Relaxed crystal structures

CsGaS3 (P21/c), relaxed in r2SCAN+rVV10:
{"group": "P2_1/c", "cell": {"a": 7.492, "b": 12.438, "c": 6.375, "beta": 107.9}, "sites": [["Cs", "4e", 0.2443, 0.0829, 0.211], ["Ga", "4e", 0.3138, 0.7279, 0.361], ["S", "4e", 0.0557, 0.6733, 0.867], ["S", "4e", 0.1974, 0.5819, 0.1447], ["S", "4e", 0.4882, 0.6725, 0.6976]]}

AlIrS3 (Pna21), relaxed in r2SCAN+rVV10:
{"group": "Pna2_1", "cell": {"a": 6.209, "b": 6.046, "c": 8.602}, "sites": [["Al", "4a", 0.0328, 0.0008, 0.112], ["Ir", "4a", 0.9654, 0.5, 0.8969], ["S", "4a", 0.396, 0.1354, 0.1538], ["S", "4a", 0.6056, 0.3579, 0.8529], ["S", "4a", 0.2484, 0.7046, 1.0019]]}

ScIrS3 (Pnma), relaxed in r2SCAN+rVV10:
{"group": "Pnma", "cell": {"a": 6.431, "b": 8.817, "c": 6.044}, "sites": [["Sc", "4c", 0.1194, 0.25, 0.4449], ["Ir", "4a", 0, 0, 0], ["S", "4c", 0.4531, 0.25, 0.6575], ["S", "8d", 0.1814, 0.5708, 0.6722]]}

Sc2S3 (Pbcn), relaxed in r2SCAN+rVV10:
{"group": "Pbcn", "cell": {"a": 9.352, "b": 6.465, "c": 6.732}, "sites": [["Sc", "8d", 0.1055, 0.2503, 0.0417], ["S", "8d", 0.1545, 0.3913, 0.401], ["S", "4c", 0, 0.9474, 0.25]]}

CoGaS3 (Cmc21), relaxed in r2SCAN+rVV10:
{"group": "Cmc2_1", "cell": {"a": 3.515, "b": 17.368, "c": 5.699}, "sites": [["Co", "4a", 0, 0.325, 0.236], ["Ga", "4a", 0, 0.8807, 0.7918], ["S", "4a", 0, 0.7712, 0.0186], ["S", "4a", 0, 0.8882, 0.4046], ["S", "4a", 0, 0.4316, 0.985]]}

GaIrS3 (Cmc21), relaxed in r2SCAN+rVV10:
{"group": "Cmc2_1", "cell": {"a": 3.657, "b": 17.515, "c": 5.817}, "sites": [["Ir", "4a", 0, 0.3255, 0.236], ["Ga", "4a", 0, 0.8849, 0.7875], ["S", "4a", 0, 0.7755, 0.0105], ["S", "4a", 0, 0.8915, 0.4068], ["S", "4a", 0, 0.432, 0.9752]]}

AlIrS3 (R3c), relaxed in r2SCAN:
{"group": "R3c", "cell": {"a": 6.011, "c": 16.101}, "sites": [["Ir", "6a", 0, 0, 0.348], ["Al", "6a", 0, 0, 0.1484], ["S", "18b", 0.3003, 0.0004, 0.2483]]}

AlRhS3 (R3c), relaxed in r2SCAN:
{"group": "R3c", "cell": {"a": 6.002, "c": 16.135}, "sites": [["Rh", "6a", 0, 0, 0.348], ["Al", "6a", 0, 0, 0.1504], ["S", "18b", 0.3019, 0.0003, 0.2493]]}
